Relaxed structures from a DFT study of the ligand transfer F* + Sn(acac)2 → acac* + SnF(acac), which hands acac to a top Ga atom (originally bonded to 3 F and 2 O) on fluorinated β-Ga2O3(010), with 11.6 F per nm²

They can include metastable forms and reference structures, such as a clean host or a free molecule. Learned potentials proposed many of the starting structures, and made any amorphous part.

A slab (C10F32Ga48H14O60Sn), relaxed in r2SCAN+rVV10 with the first 48 atoms held:
165
Lattice="11.595 0 0 -2.9132 11.8541 0 0 0 30" pbc="T T F"
F 0.421 1.846 6.002
F 6.207 1.847 6.006
F 2.45 10.017 6.001
F 8.243 10.016 6
F 1.438 5.93 6.186
F 7.235 5.929 6.186
F 4.337 5.929 6.371
F 10.134 5.93 6.371
Ga 0.072 5.023 7.224
Ga 5.868 5.022 7.224
Ga 2.802 6.839 7.224
Ga 8.6 6.838 7.224
F 1.545 0.019 7.572
F 7.342 0.02 7.572
Ga 1.18 1.976 7.566
Ga 6.975 1.976 7.567
O 1.456 3.825 7.609
F 4.438 3.794 7.647
O 7.253 3.825 7.608
F 10.237 3.793 7.646
O 1.418 8.035 7.608
O 7.216 8.034 7.609
F -1.565 8.067 7.646
F 4.232 8.066 7.645
Ga 1.692 9.885 7.566
Ga 7.489 9.884 7.566
F 1.327 11.842 7.574
F 7.126 11.844 7.573
O 0.003 5.939 8.832
O 2.871 5.923 8.832
O 5.801 5.938 8.832
O 8.669 5.922 8.832
O 2.711 2.022 8.922
O 8.508 2.022 8.923
Ga 2.882 4.02 8.894
Ga 8.68 4.019 8.893
Ga -0.009 7.841 8.893
Ga 5.79 7.84 8.894
O 0.161 9.838 8.921
O 5.959 9.839 8.92
Ga 4.268 1.071 9.055
Ga 10.066 1.071 9.054
O 0.104 1.823 9.086
O 5.9 1.823 9.087
O 2.77 10.037 9.085
O 8.567 10.038 9.085
Ga -1.396 10.79 9.053
Ga 4.402 10.79 9.053
Ga 5.752 4.847 10.337
Ga -0.046 4.86 10.343
Ga 2.918 7.01 10.314
Ga 8.716 7.014 10.317
O 4.143 3.961 10.389
O 9.939 3.99 10.404
O -1.275 7.907 10.381
O 4.519 7.896 10.372
O 1.527 3.845 10.477
O 7.335 3.859 10.459
O 1.344 8.016 10.469
O 7.136 8.011 10.467
Ga 1.529 10.013 10.549
O 4.263 0.069 10.598
O 10.073 0.064 10.6
Ga 1.334 1.87 10.559
Ga 7.143 1.879 10.554
Ga 7.319 10.007 10.553
O -1.386 11.812 10.563
O 4.422 11.819 10.563
O 2.807 5.981 11.846
Ga 2.969 4.064 11.924
Ga 8.759 4.107 11.946
O 5.821 5.846 11.895
O 0.034 5.862 11.905
O 8.624 6.033 11.874
Ga -0.086 7.782 11.892
Ga 5.707 7.758 11.882
O 2.784 2.05 12.013
O 8.602 2.079 11.978
O 0.108 9.801 11.987
O 5.885 9.79 11.969
O 0.171 1.927 12.085
O 5.973 1.952 12.071
O 8.488 9.911 12.087
O 2.713 9.953 12.06
Ga -1.49 10.756 12.054
Ga 4.329 10.809 12.097
Ga 4.375 1.074 12.158
Ga 10.157 1.066 12.167
Ga 2.843 7.014 13.349
O 4.457 7.8 13.328
O 7.388 3.935 13.426
O 4.144 4.056 13.437
Ga 0.009 4.786 13.426
Ga 5.787 4.8 13.444
Ga 8.649 7.054 13.39
O -1.339 7.9 13.38
Ga 1.457 1.867 13.543
Ga 7.299 1.946 13.523
O 1.592 3.878 13.489
O 9.937 4.151 13.473
O 1.29 7.971 13.463
O 7.075 7.983 13.513
Ga 1.497 10.004 13.539
Ga 7.169 9.967 13.537
O 7.276 0.019 13.593
O -1.445 11.782 13.586
O 10.117 0.004 13.697
O 4.332 0.066 13.724
F 3.013 9.63 14.749
F -0.013 1.973 14.802
F 5.812 2.176 14.797
O 8.667 2.169 14.839
F 0.173 6.009 14.811
F 5.901 6.002 14.834
Ga -0.157 7.885 14.834
F 2.897 6.01 14.864
F 8.718 6.078 14.918
Ga 5.521 7.896 14.858
O 0.208 9.741 14.932
O 5.806 9.739 14.862
O 2.746 2.003 14.997
Ga 2.997 3.982 15.001
F 8.67 9.81 14.97
Ga -1.32 10.683 15.021
Ga 8.798 4.041 15.064
Ga 4.387 10.902 15.171
Ga 9.907 0.951 15.304
Ga 4.405 1.1 15.321
F 2.891 11.721 16.028
F 4.335 3.943 16.191
O 1.54 4.213 16.24
F 7.434 4.195 16.203
F 8.441 0.016 16.282
O 10.327 4.157 16.253
F -0.944 7.812 16.411
F 4.752 7.767 16.438
F -1.19 11.512 16.607
F 10.883 0.623 16.781
O 3.915 1.266 17.18
H 3.128 6.234 17.192
Sn 1.481 1.693 17.288
H 5.984 2.947 17.287
C -1.12 4.848 17.322
C 1.397 4.972 17.276
H 8.802 6.134 17.413
H 6.669 1.349 17.498
C 0.145 5.173 17.85
C 2.597 5.597 17.904
C 6.034 2.098 17.974
C 9.276 5.375 18.04
C 4.676 1.558 18.217
H 8.535 4.587 18.171
H 3.316 4.818 18.176
H 0.129 5.784 18.74
H 2.327 6.182 18.78
H 6.498 2.407 18.908
H 9.549 5.825 18.991
O 2.012 0.553 19.156
C 4.217 1.374 19.51
C 2.999 0.776 19.911
H 4.92 1.615 20.294
C 2.857 0.332 21.337
H 0.046 11.098 21.365
H 1.857 0.57 21.698
H 3.613 0.767 21.988
